Relaxed surfaces of Ni3Pt3Si2Ge (P-62m)

Miller indices refer to the conventional cell with roughly a = 6.2 Å, c = 3.5 Å. A slab's termination, or an adsorbate's site, needn't be the most stable one. Unless it was free, the lattice is the bulk crystal's, which may come from another functional.

A (11-21) slab (5 Ge, 15 Ni, 15 Pt and 10 Si atoms), relaxed in r2SCAN with the first 15 atoms held:
45
Lattice="7.1424 0 0 -1.1444 7.0501 0 0 0 24.6009" pbc="T T F"
Pt 3.52 0.814 10.33
Pt 0.239 3.605 10.33
Si 5.998 1.453 10.57
Si 0.473 6.153 10.57
Ge 4.045 4.754 11.724
Ni 2.488 2.924 11.819
Pt 0.758 0.891 12.204
Ni 5.25 0.049 12.253
Ni -0.793 5.19 12.253
Pt 5.138 2.716 12.637
Pt 1.857 5.507 12.637
Si 3.236 1.005 12.877
Si 0.473 3.355 12.877
Ge 5.663 6.656 14.031
Ni 4.106 4.826 14.126
Ge 0.754 0.886 7.017
Ni 5.271 6.196 7.418
Ni 2.961 1.366 7.721
Ni 0.873 3.142 7.721
Pt 3.566 4.192 7.735
Pt 5.678 1.634 8.087
Si 5.972 4.13 8.109
Pt 0.703 5.866 8.087
Si 3.12 6.557 8.109
Ge 2.43 2.856 9.434
Ni 0.858 1.008 9.472
Ni 4.755 3.286 9.982
Ni 2.481 5.22 9.982
Pt 5.167 6.073 9.972
Pt 2.368 2.784 14.509
Ni 1.956 0.105 14.599
Ni -0.21 1.947 14.599
Pt 4.631 0.433 14.829
Pt -0.314 4.641 14.829
Si 4.848 2.958 15.229
Si 2.142 5.259 15.229
Ni 5.67 6.665 16.475
Ge 1.222 1.437 16.66
Ni 3.494 1.897 16.789
Ni 1.313 3.753 16.789
Pt 3.928 4.617 16.93
Pt 6.072 2.246 17.179
Pt 1.244 6.353 17.179
Si 4.703 0.017 17.292
Si -0.737 4.645 17.292

A (20-21) slab (10 Ge, 30 Ni, 30 Pt and 20 Si atoms), relaxed in r2SCAN:
90
Lattice="6.2816 0 0 0 17.4144 0 0 0 24.839" pbc="T T F"
Ni 1.558 17.14 7.395
Ge 6.215 1.296 7.931
Pt 1.129 14.619 7.903
Si 3.206 3.72 8.041
Ge 3.064 9.947 7.987
Si 0.043 12.402 8.031
Pt 4.212 5.972 8.057
Pt 3.729 1.232 8.176
Ni 5.455 3.509 8.207
Ni 2.284 12.144 8.211
Ni 5.473 16.463 8.217
Ni 2.23 7.76 8.275
Pt 0.58 9.929 8.297
Si 0.01 7.32 8.394
Si 3.222 16.072 8.369
Pt 4.463 13.933 8.537
Pt 1.397 5.242 8.634
Ni 1.599 2.523 9.167
Ni 4.713 11.27 9.171
Pt 4.514 8.593 9.549
Si 6.262 15.065 9.901
Pt 1.171 17.312 9.932
Si 3.125 6.553 10.066
Ni 2.351 14.853 10.208
Ni 5.488 1.673 10.3
Ge 0.048 3.937 10.302
Ni 5.48 6.136 10.315
Ni 2.386 10.355 10.347
Ge 3.171 12.648 10.304
Si 3.131 1.403 10.541
Pt 3.796 3.747 10.529
Pt 0.664 12.538 10.531
Si 6.238 10.202 10.605
Pt 4.349 16.662 10.639
Pt 1.166 7.996 10.705
Ni 1.73 5.305 11.411
Ni 4.857 13.988 11.382
Si 3.168 9 11.926
Si 0.006 0.387 11.993
Pt 1.309 2.634 12.004
Pt 4.409 11.344 12.028
Ni 2.365 0.174 12.323
Ni 5.434 8.86 12.266
Pt 0.666 15.372 12.341
Ge 3.17 15.344 12.379
Ni 5.506 4.39 12.516
Ge 0.029 6.635 12.46
Pt 3.806 6.606 12.498
Ni 2.293 13.119 12.573
Pt 4.45 1.93 12.835
Si 3.147 4.177 12.846
Pt 1.268 10.635 12.811
Si 0.027 12.979 12.913
Ni 4.87 16.673 13.428
Ni 1.716 7.991 13.457
Pt 4.307 13.982 14.134
Pt 1.208 5.316 14.2
Si 3.097 11.776 14.234
Pt 0.655 0.817 14.31
Si 6.272 3.161 14.298
Pt 3.805 9.44 14.308
Ge 3.189 0.627 14.537
Ni 2.347 2.891 14.539
Ge 0.03 9.33 14.535
Ni 5.526 11.624 14.492
Ni 2.339 15.842 14.524
Ni 5.492 7.125 14.632
Si 6.266 15.425 14.773
Pt 4.312 4.666 14.907
Si 3.121 6.914 14.938
Pt 1.373 13.385 15.29
Ni 4.739 2.041 15.672
Ni 1.572 10.708 15.668
Pt 4.537 16.736 16.205
Pt 1.322 8.046 16.302
Si 3.151 14.659 16.445
Si 0.081 5.906 16.47
Pt 3.721 12.05 16.542
Ni 2.315 1.055 16.632
Ni 2.333 5.516 16.622
Ni 5.424 9.834 16.628
Ni 5.371 14.218 16.565
Pt 0.588 3.331 16.663
Si 0.065 0.844 16.798
Si 3.184 9.576 16.808
Pt 1.071 16.006 16.782
Ge 3.075 3.268 16.908
Pt 4.27 7.36 16.937
Ge 6.205 12.032 16.852
Ni 4.699 4.838 17.444

A (30-32) slab (9 Ge, 27 Ni, 27 Pt and 18 Si atoms), relaxed in r2SCAN:
81
Lattice="6.2816 0 0 0 14.9122 0 0 0 24.6065" pbc="T T F"
Ge 0.028 3.619 7.17
Si 3.363 0.972 7.365
Ni 5.477 1.456 7.367
Pt 4.571 13.778 7.425
Pt 3.813 3.582 7.49
Ni 4.841 10.995 7.482
Si 3.201 6.028 7.611
Ni 5.457 5.743 7.734
Pt 4.172 8.249 7.77
Pt 1.291 7.354 8.349
Ni 2.192 9.878 8.336
Ge 2.981 12.057 8.294
Pt 1.505 1.913 8.421
Si 6.231 9.452 8.362
Pt 0.532 12.17 8.539
Ni 1.626 4.639 8.558
Si 0.138 14.671 8.568
Ni 2.347 14.305 8.818
Ni 5.59 3.46 9.554
Pt 4.409 1.094 9.719
Si 3.136 3.27 9.779
Ge 0.022 5.765 9.881
Si 3.063 8.304 9.873
Ni 4.738 13.167 9.922
Pt 4.347 10.465 9.988
Pt 3.782 5.62 10.066
Ni 5.414 7.944 10.078
Pt 1.075 9.729 10.707
Ni 2.302 12.17 10.677
Si 6.277 11.94 11.002
Pt 0.625 14.411 10.979
Si 0.007 1.999 11.115
Ge 3.107 14.388 11.102
Ni 1.696 6.944 11.152
Ni 2.239 1.703 11.265
Pt 1.275 4.2 11.366
Pt 4.329 3.422 11.992
Ni 5.446 5.881 12.133
Si 3.113 10.589 12.123
Ni 4.832 0.68 12.303
Pt 3.779 8.136 12.303
Ge 6.266 8.136 12.303
Si 3.113 5.684 12.484
Ni 5.446 10.392 12.473
Pt 4.329 12.851 12.614
Pt 1.275 12.073 13.241
Ni 2.239 14.57 13.342
Ge 3.107 1.885 13.505
Ni 1.696 9.328 13.454
Si 0.007 14.274 13.492
Pt 0.625 1.861 13.627
Si 6.277 4.333 13.604
Ni 2.302 4.102 13.93
Pt 1.075 6.543 13.899
Ni 5.414 8.328 14.529
Pt 3.782 10.653 14.541
Pt 4.347 5.807 14.618
Ni 4.738 3.106 14.685
Si 3.063 7.969 14.734
Ge 0.022 10.508 14.725
Si 3.136 13.002 14.828
Pt 4.409 0.267 14.887
Ni 5.59 12.813 15.053
Ni 2.347 1.968 15.789
Si 0.138 1.602 16.038
Ni 1.626 11.634 16.049
Pt 0.532 4.103 16.068
Si 6.231 6.821 16.244
Pt 1.505 14.36 16.186
Ge 2.981 4.216 16.313
Ni 2.192 6.394 16.271
Pt 1.291 8.919 16.258
Pt 4.172 8.024 16.836
Ni 5.457 10.53 16.872
Si 3.201 10.245 16.995
Ni 4.841 5.278 17.125
Pt 3.813 12.691 17.117
Si 3.363 0.388 17.242
Pt 4.571 2.495 17.182
Ni 5.477 14.817 17.239
Ge 0.028 12.654 17.436

A (10-11) slab (8 Ge, 24 Ni, 24 Pt and 16 Si atoms), relaxed in r2SCAN:
72
Lattice="6.2816 0 0 0 12.8296 0 0 0 25.7512" pbc="T T F"
Ni 1.778 0.206 7.32
Pt 4.404 9.396 7.742
Pt 1.44 2.89 7.77
Si 0.159 4.921 8.123
Si 3.143 11.401 8.063
Ge 6.136 1.08 8.163
Ni 2.296 5.315 8.247
Ge 3.12 7.417 8.247
Ni 5.358 11.779 8.256
Pt 3.714 1.151 8.488
Pt 0.59 7.374 8.576
Si 0.015 9.785 9.096
Si 3.251 3.467 9.201
Ni 2.248 9.437 9.241
Ni 5.483 3.068 9.292
Pt 4.581 5.57 9.402
Pt 1.284 11.887 9.603
Ni 1.606 1.709 10.093
Ni 4.772 8.176 10.051
Pt 4.272 10.968 10.399
Pt 1.231 4.51 10.467
Ni 5.474 0.538 10.557
Ni 2.408 6.899 10.63
Si 3.135 0.261 10.858
Si 0.028 6.682 10.889
Pt 3.77 2.62 11.491
Ge 6.254 2.621 11.519
Pt 0.635 9.033 11.459
Ge 3.102 9.046 11.484
Si 6.255 11.551 11.786
Si 3.146 5.115 11.88
Ni 5.384 4.848 12.028
Ni 2.22 11.245 12.054
Pt 4.366 7.255 12.649
Pt 1.169 0.801 12.702
Ni 4.846 10.041 12.831
Ni 1.706 3.579 12.92
Pt 4.31 12.82 13.049
Pt 1.226 6.365 13.102
Ni 5.361 2.375 13.697
Ni 2.243 8.772 13.723
Si 0.005 8.505 13.871
Si 3.114 2.069 13.966
Ge 3.114 10.999 14.232
Pt 3.775 4.587 14.292
Ge 6.243 4.574 14.267
Pt 0.629 11.001 14.261
Si 6.275 0.53 14.893
Si 3.169 6.938 14.862
Ni 5.549 6.721 15.121
Ni 2.333 0.253 15.194
Pt 4.372 9.11 15.284
Pt 1.131 2.652 15.352
Ni 1.632 5.444 15.701
Ni 4.747 11.911 15.658
Pt 4.425 1.733 16.148
Pt 1.441 8.05 16.349
Ni 5.389 4.183 16.51
Si 0.11 10.153 16.55
Ni 2.343 10.552 16.459
Si 3.156 3.836 16.655
Pt 3.731 6.246 17.175
Pt 0.573 12.469 17.263
Ni 2.217 1.841 17.496
Ge 6.261 6.203 17.504
Ni 5.437 8.305 17.504
Si 3.3 8.699 17.628
Ge 2.995 12.54 17.588
Si 0.003 2.22 17.688
Pt 1.263 4.224 18.009
Pt 4.581 10.73 17.981
Ni 4.918 0.585 18.431
